Relaxed structures: Im-3m Na(110) on P63/mmc Ti2GaN(0001)

5 cells of Na(110) on 8 of Ti2GaN(0001), with [1-10] along [11-20]; the film is strained by +1.2% and −0.9% in the plane and +0.4% along its normal. The learned potential PET-MAD placed the film on the substrate, for up to three pairs of terminations. DFT then relaxed up to 6 Å on each side of the interface, with the rest of the substrate held and the rest of the film rigid, and the same atoms of each slab alone.

The interface (Ga16N16Na20Ti32), relaxed in r2SCAN+rVV10:
84
Lattice="-5.9861 0 0 2.993 -10.3682 0 0 0 36" pbc="T T F"
Ga -2.996 -8.641 6.579
Ga -0.003 -8.641 6.579
Ga -1.499 -6.049 6.579
Ga 1.494 -6.049 6.579
Ga -2.996 -3.457 6.579
Ga -0.003 -3.457 6.579
Ga -4.492 -0.865 6.579
Ga -1.499 -0.865 6.579
Ti -1.5 -9.504 8.736
Ti 1.493 -9.504 8.736
Ti -2.997 -6.912 8.736
Ti -0.003 -6.912 8.736
Ti -4.493 -4.32 8.736
Ti -1.5 -4.32 8.736
Ti -2.997 -1.728 8.736
Ti -0.003 -1.728 8.736
N -0.005 -10.367 9.889
N 2.988 -10.367 9.889
N -1.501 -7.775 9.889
N 1.492 -7.775 9.889
N -2.998 -5.183 9.889
N -0.005 -5.183 9.889
N -4.494 -2.591 9.889
N -1.501 -2.591 9.889
Ti -2.998 -8.639 11.045
Ti -0.005 -8.639 11.045
Ti -1.502 -6.047 11.045
Ti 1.491 -6.047 11.045
Ti -2.998 -3.455 11.045
Ti -0.005 -3.455 11.045
Ti -4.495 -0.863 11.045
Ti -1.502 -0.863 11.045
Ga -1.496 -9.504 13.179
Ga 1.496 -9.504 13.179
Ga -2.993 -6.912 13.179
Ga 0 -6.912 13.179
Ga -4.49 -4.32 13.179
Ga -1.496 -4.32 13.179
Ga -2.993 -1.728 13.179
Ga 0 -1.728 13.179
Ti -2.993 -8.642 15.339
Ti -0.005 -8.641 15.338
Ti -1.499 -6.053 15.337
Ti 1.494 -6.048 15.341
Ti -2.999 -3.458 15.338
Ti 0.001 -3.456 15.34
Ti -4.494 -0.865 15.343
Ti -1.498 -0.868 15.337
N -1.496 -7.782 16.499
N 1.496 -7.771 16.496
N -3 -5.187 16.497
N 0.003 -5.184 16.498
N -4.491 -2.59 16.503
N -1.495 -2.595 16.495
N -2.996 -0.001 16.497
N -0.001 -0.003 16.5
Ti -1.497 -9.515 17.63
Ti 1.493 -9.494 17.595
Ti -2.987 -6.915 17.617
Ti 0.004 -6.907 17.618
Ti -4.489 -4.311 17.633
Ti -1.5 -4.329 17.591
Ti -2.979 -1.727 17.611
Ti -0.004 -1.728 17.63
Na 1.819 -10.149 20.513
Na -1.216 -7.977 20.47
Na -4.22 -5.925 20.474
Na -1.192 -3.781 20.516
Na -4.209 -1.793 20.486
Na -1.021 -10.074 23.583
Na 1.97 -8.002 23.583
Na -1.019 -5.923 23.588
Na -4.012 -3.854 23.593
Na -1.018 -1.783 23.623
Na 1.967 -10.074 26.65
Na -1.026 -8 26.65
Na -4.019 -5.927 26.65
Na -1.026 -3.853 26.65
Na -4.019 -1.779 26.65
Na -1.013 -10.077 29.547
Na 1.98 -8.004 29.547
Na -1.013 -5.93 29.547
Na -4.006 -3.857 29.547
Na -1.013 -1.783 29.547

The strained slab of Im-3m Na(110) alone (Na20), relaxed in r2SCAN+rVV10:
20
Lattice="-5.9861 0 0 2.993 -10.3682 0 0 0 22.4" pbc="T T F"
Na 1.989 -10.082 6.843
Na -1.004 -8.008 6.843
Na -3.997 -5.935 6.843
Na -1.004 -3.861 6.843
Na -3.997 -1.787 6.843
Na -1.016 -10.078 9.729
Na 1.977 -8.005 9.729
Na -1.016 -5.931 9.729
Na -4.009 -3.857 9.729
Na -1.016 -1.784 9.729
Na 1.976 -10.075 12.66
Na -1.018 -8.002 12.66
Na -4.011 -5.928 12.66
Na -1.018 -3.855 12.66
Na -4.011 -1.781 12.66
Na -1.005 -10.079 15.557
Na 1.988 -8.005 15.557
Na -1.005 -5.932 15.557
Na -3.998 -3.858 15.557
Na -1.005 -1.784 15.557

The interface (Ga16N16Na20Ti32), relaxed in r2SCAN+rVV10:
84
Lattice="-5.9861 0 0 2.993 -10.3682 0 0 0 35.84" pbc="T T F"
Ti -2.992 -8.643 6.788
Ti 0.001 -8.643 6.788
Ti -1.496 -6.051 6.788
Ti 1.497 -6.051 6.788
Ti -2.992 -3.459 6.788
Ti 0.001 -3.459 6.788
Ti -4.489 -0.867 6.788
Ti -1.496 -0.867 6.788
N -2.992 -10.367 7.931
N 0.001 -10.367 7.931
N -1.496 -7.775 7.931
N 1.497 -7.775 7.931
N -2.992 -5.183 7.931
N 0.001 -5.183 7.931
N -4.489 -2.591 7.931
N -1.496 -2.591 7.931
Ti -1.495 -9.504 9.075
Ti 1.498 -9.504 9.075
Ti -2.991 -6.912 9.075
Ti 0.002 -6.912 9.075
Ti -4.488 -4.32 9.075
Ti -1.495 -4.32 9.075
Ti -2.991 -1.728 9.075
Ti 0.002 -1.728 9.075
Ga -2.993 -8.64 11.21
Ga 0 -8.64 11.21
Ga -1.497 -6.048 11.21
Ga 1.496 -6.048 11.21
Ga -2.993 -3.456 11.21
Ga 0 -3.456 11.21
Ga -4.49 -0.864 11.21
Ga -1.496 -0.864 11.21
Ti -1.492 -9.503 13.341
Ti -0.003 -1.724 13.342
Ti 1.502 -9.514 13.359
Ti -2.987 -6.913 13.366
Ti -0.001 -6.92 13.364
Ti -4.466 -4.322 13.352
Ti -1.502 -4.328 13.365
Ti -2.971 -1.742 13.358
N -2.984 -10.36 14.504
N -1.493 -7.768 14.515
N 1.485 -7.796 14.514
N -2.979 -5.183 14.528
N 0.02 -5.202 14.479
N -4.478 -2.602 14.479
N -1.501 -2.604 14.528
N -2.959 -0.017 14.504
Ti 0.015 -3.481 15.611
Ti -4.459 -0.877 15.6
Ti -0.015 -8.675 15.662
Ti -2.998 -8.638 15.654
Ti 1.514 -6.072 15.653
Ti -1.449 -6.034 15.726
Ti -1.438 -0.893 15.716
Ti -3.024 -3.446 15.761
Ga -2.024 -9.741 17.804
Ga 1.386 -9.431 17.841
Ga 0.69 -4.935 17.847
Ga -5.322 -2.085 17.762
Ga -2.883 -5.612 17.905
Ga -2.911 -1.333 17.927
Ga -0.524 -7.402 17.977
Ga -1.474 -3.495 18.023
Na -3.639 -7.585 20.008
Na -3.714 -3.437 20.185
Na -0.748 -1.136 20.241
Na -0.548 -9.53 20.405
Na -0.822 -5.507 20.435
Na -3.651 -5.5 23.24
Na 2.359 -9.587 23.287
Na -0.65 -3.357 23.298
Na -3.634 -1.352 23.286
Na -0.641 -7.546 23.374
Na -0.649 -9.62 26.372
Na -3.642 -7.546 26.372
Na -0.649 -5.473 26.372
Na -3.642 -3.399 26.372
Na -0.649 -1.325 26.372
Na 2.357 -9.623 29.269
Na -0.636 -7.55 29.269
Na -3.629 -5.476 29.269
Na -0.636 -3.402 29.269
Na -3.629 -1.329 29.269
